Relaxed structures: Pnma MoO3(100) on P-3m1 SnS2(0001)

5 cells of MoO3(100) on 6 of SnS2(0001), with [010] along [11-20]; the film is strained by −0.6% and −2.4% in the plane and +1.6% along its normal. The learned potential PET-MAD placed the film on the substrate, for up to three pairs of terminations. DFT then relaxed up to 6 Å on each side of the interface, with the rest of the substrate held and the rest of the film rigid, and the same atoms of each slab alone.

The interface (30 Mo, 90 O, 48 S and 24 Sn atoms), relaxed in r2SCAN+rVV10:
192
Lattice="3.6639 0 0 0 19.0385 0 0 0 57.6" pbc="T T F"
S 1.834 1.06 6.93
S 0.002 4.234 6.93
S 1.834 7.407 6.93
S 0.002 10.58 6.93
S 1.834 13.753 6.93
S 0.002 16.926 6.93
Sn 0.002 0.003 8.394
Sn 1.834 3.176 8.394
Sn 0.002 6.349 8.394
Sn 1.834 9.523 8.394
Sn 0.002 12.696 8.394
Sn 1.834 15.869 8.394
S 0 2.118 9.857
S 1.832 5.292 9.857
S 0 8.465 9.857
S 1.832 11.638 9.857
S 0 14.811 9.857
S 1.832 17.984 9.857
S 1.832 1.058 12.854
S 0 4.231 12.854
S 1.832 7.404 12.854
S 0 10.577 12.854
S 1.832 13.75 12.854
S 0 16.923 12.854
Sn 0 0 14.318
Sn 1.832 3.173 14.318
Sn 0 6.346 14.318
Sn 1.832 9.519 14.318
Sn 0 12.692 14.318
Sn 1.832 15.865 14.318
S 0 2.115 15.782
S 1.832 5.288 15.782
S 0 8.461 15.782
S 1.832 11.635 15.782
S 0 14.808 15.782
S 1.832 17.981 15.782
S 1.832 1.058 18.782
S 0 4.231 18.782
S 1.832 7.404 18.782
S 0 10.577 18.782
S 1.832 13.75 18.782
S 0 16.923 18.782
Sn 0 0 20.246
Sn 1.832 3.173 20.246
Sn 0 6.346 20.246
Sn 1.832 9.519 20.246
Sn 0 12.692 20.246
Sn 1.832 15.865 20.246
S 0 2.115 21.71
S 1.832 5.288 21.71
S 0 8.461 21.71
S 1.832 11.635 21.71
S 0 14.808 21.71
S 1.832 17.981 21.71
S 3.649 10.563 24.633
S 1.825 7.372 24.719
S 1.827 13.786 24.653
S 3.654 4.201 24.833
S 3.652 16.961 24.764
S 1.826 1.071 24.853
Sn 1.822 9.528 26.112
Sn 3.653 12.693 26.081
Sn 3.654 6.361 26.216
Sn 1.823 15.863 26.19
Sn 3.655 -0.001 26.296
Sn 1.824 3.183 26.325
S 1.811 11.649 27.544
S 3.662 8.519 27.613
S 3.661 14.767 27.618
S 1.816 5.352 27.717
S 1.819 17.935 27.727
S 3.662 2.117 27.79
O 2.25 0.282 30.546
O 2.247 3.895 30.534
O 2.195 7.823 30.515
O 2.19 15.377 30.515
O 2.301 11.623 30.56
Mo 2.243 0.091 32.202
Mo 2.24 3.867 32.2
Mo 2.216 7.688 32.176
Mo 2.268 11.496 32.221
Mo 2.213 15.302 32.179
O 2.238 5.941 32.415
O 2.233 17.376 32.398
O 2.238 9.752 32.477
O 2.24 13.567 32.494
O 2.235 2.142 32.554
O 0.406 4.142 32.738
O 0.396 7.937 32.73
O 0.396 15.566 32.728
O 0.406 0.328 32.756
O 0.422 11.75 32.767
O 2.238 0.281 34.631
O 2.238 4.106 34.632
O 2.229 7.902 34.623
O 2.243 11.716 34.634
O 2.228 15.53 34.624
O 0.404 2.288 34.895
O 0.402 6.096 34.892
O 0.404 9.902 34.898
O 0.405 13.715 34.895
O 0.4 17.52 34.893
Mo 0.407 0.551 35.168
Mo 0.407 4.359 35.168
Mo 0.398 8.163 35.167
Mo 0.412 11.977 35.169
Mo 0.397 15.784 35.167
O 0.405 0.435 36.833
O 0.405 4.242 36.833
O 0.405 8.05 36.833
O 0.405 11.858 36.833
O 0.405 15.665 36.833
O 2.229 2.341 37.445
O 2.229 6.149 37.445
O 2.229 9.957 37.445
O 2.229 13.764 37.445
O 2.229 17.572 37.445
Mo 2.232 2.448 39.115
Mo 2.232 6.255 39.115
Mo 2.232 10.063 39.115
Mo 2.232 13.871 39.115
Mo 2.232 17.679 39.115
O 2.232 0.37 39.386
O 2.232 4.178 39.386
O 2.232 7.986 39.386
O 2.232 11.793 39.386
O 2.232 15.601 39.386
O 0.4 2.19 39.66
O 0.4 5.998 39.66
O 0.4 9.805 39.66
O 0.4 13.613 39.66
O 0.4 17.421 39.66
O 2.242 2.21 41.527
O 2.242 6.018 41.527
O 2.242 9.826 41.527
O 2.242 13.633 41.527
O 2.242 17.441 41.527
O 0.41 0.221 41.803
O 0.41 4.029 41.803
O 0.41 7.836 41.803
O 0.41 11.644 41.803
O 0.41 15.452 41.803
Mo 0.41 1.951 42.072
Mo 0.41 5.758 42.072
Mo 0.41 9.566 42.072
Mo 0.41 13.374 42.072
Mo 0.41 17.181 42.072
O 0.413 2.062 43.743
O 0.413 5.87 43.743
O 0.413 9.678 43.743
O 0.413 13.486 43.743
O 0.413 17.293 43.743
O 2.244 0.157 44.364
O 2.244 3.965 44.364
O 2.244 7.772 44.364
O 2.244 11.58 44.364
O 2.244 15.388 44.364
Mo 2.242 0.052 46.032
Mo 2.242 3.859 46.032
Mo 2.242 7.667 46.032
Mo 2.242 11.475 46.032
Mo 2.242 15.283 46.032
O 2.237 2.125 46.306
O 2.237 5.933 46.306
O 2.237 9.74 46.306
O 2.237 13.548 46.306
O 2.237 17.356 46.306
O 0.407 0.305 46.571
O 0.407 4.113 46.571
O 0.407 7.921 46.571
O 0.407 11.728 46.571
O 0.407 15.536 46.571
O 2.238 0.269 48.46
O 2.238 4.076 48.46
O 2.238 7.884 48.46
O 2.238 11.692 48.46
O 2.238 15.499 48.46
O 0.407 2.257 48.749
O 0.407 6.065 48.749
O 0.407 9.872 48.749
O 0.407 13.68 48.749
O 0.407 17.488 48.749
Mo 0.405 0.515 49.016
Mo 0.405 4.322 49.016
Mo 0.405 8.13 49.016
Mo 0.405 11.938 49.016
Mo 0.405 15.745 49.016
O 0.405 0.399 50.677
O 0.405 4.207 50.677
O 0.405 8.014 50.677
O 0.405 11.822 50.677
O 0.405 15.63 50.677

The strained slab of Pnma MoO3(100) alone (30 Mo and 90 O atoms), relaxed in r2SCAN+rVV10:
120
Lattice="3.6639 0 0 0 19.0385 0 0 0 33.6" pbc="T T F"
O 2.225 0.195 6.777
O 2.223 4.001 6.777
O 2.223 7.809 6.777
O 2.224 11.617 6.777
O 2.227 15.424 6.777
Mo 2.226 0.084 8.437
Mo 2.222 3.892 8.437
Mo 2.223 7.7 8.437
Mo 2.224 11.508 8.437
Mo 2.227 15.315 8.437
O 2.225 2.151 8.71
O 2.225 5.958 8.712
O 2.226 9.766 8.71
O 2.229 13.574 8.711
O 2.229 17.382 8.711
O 0.395 0.337 8.984
O 0.391 4.146 8.984
O 0.392 7.953 8.984
O 0.393 11.761 8.984
O 0.396 15.569 8.984
O 2.234 0.293 10.879
O 2.235 4.101 10.879
O 2.235 7.908 10.879
O 2.235 11.716 10.879
O 2.234 15.524 10.879
O 0.401 2.29 11.145
O 0.401 6.097 11.145
O 0.401 9.905 11.145
O 0.401 13.713 11.145
O 0.4 17.52 11.145
Mo 0.403 0.553 11.421
Mo 0.404 4.361 11.421
Mo 0.404 8.168 11.421
Mo 0.404 11.976 11.421
Mo 0.403 15.784 11.421
O 0.403 0.437 13.086
O 0.403 4.245 13.086
O 0.403 8.053 13.086
O 0.403 11.86 13.086
O 0.403 15.668 13.086
O 2.227 2.344 13.698
O 2.227 6.152 13.698
O 2.227 9.959 13.698
O 2.227 13.767 13.698
O 2.227 17.575 13.698
Mo 2.231 2.45 15.368
Mo 2.231 6.258 15.368
Mo 2.231 10.066 15.368
Mo 2.231 13.874 15.368
Mo 2.231 17.681 15.368
O 2.23 0.373 15.639
O 2.23 4.181 15.639
O 2.23 7.988 15.639
O 2.23 11.796 15.639
O 2.23 15.604 15.639
O 0.399 2.193 15.913
O 0.399 6 15.913
O 0.399 9.808 15.913
O 0.399 13.616 15.913
O 0.399 17.423 15.913
O 2.24 2.213 17.78
O 2.24 6.021 17.78
O 2.24 9.829 17.78
O 2.24 13.636 17.78
O 2.24 17.444 17.78
O 0.408 0.224 18.056
O 0.408 4.031 18.056
O 0.408 7.839 18.056
O 0.408 11.647 18.056
O 0.408 15.454 18.056
Mo 0.409 1.953 18.325
Mo 0.409 5.761 18.325
Mo 0.409 9.569 18.325
Mo 0.409 13.376 18.325
Mo 0.409 17.184 18.325
O 0.412 2.065 19.996
O 0.412 5.873 19.996
O 0.412 9.681 19.996
O 0.412 13.488 19.996
O 0.412 17.296 19.996
O 2.243 0.16 20.617
O 2.243 3.967 20.617
O 2.243 7.775 20.617
O 2.243 11.583 20.617
O 2.243 15.39 20.617
Mo 2.241 0.054 22.285
Mo 2.241 3.862 22.285
Mo 2.241 7.67 22.285
Mo 2.241 11.477 22.285
Mo 2.241 15.285 22.285
O 2.236 2.127 22.559
O 2.236 5.935 22.559
O 2.236 9.743 22.559
O 2.236 13.551 22.559
O 2.236 17.358 22.559
O 0.405 0.308 22.824
O 0.405 4.116 22.824
O 0.405 7.923 22.824
O 0.405 11.731 22.824
O 0.405 15.539 22.824
O 2.237 0.271 24.713
O 2.237 4.079 24.713
O 2.237 7.887 24.713
O 2.237 11.694 24.713
O 2.237 15.502 24.713
O 0.406 2.26 25.002
O 0.406 6.067 25.002
O 0.406 9.875 25.002
O 0.406 13.683 25.002
O 0.406 17.49 25.002
Mo 0.404 0.517 25.269
Mo 0.404 4.325 25.269
Mo 0.404 8.133 25.269
Mo 0.404 11.94 25.269
Mo 0.404 15.748 25.269
O 0.403 0.402 26.93
O 0.403 4.209 26.93
O 0.403 8.017 26.93
O 0.403 11.825 26.93
O 0.403 15.632 26.93
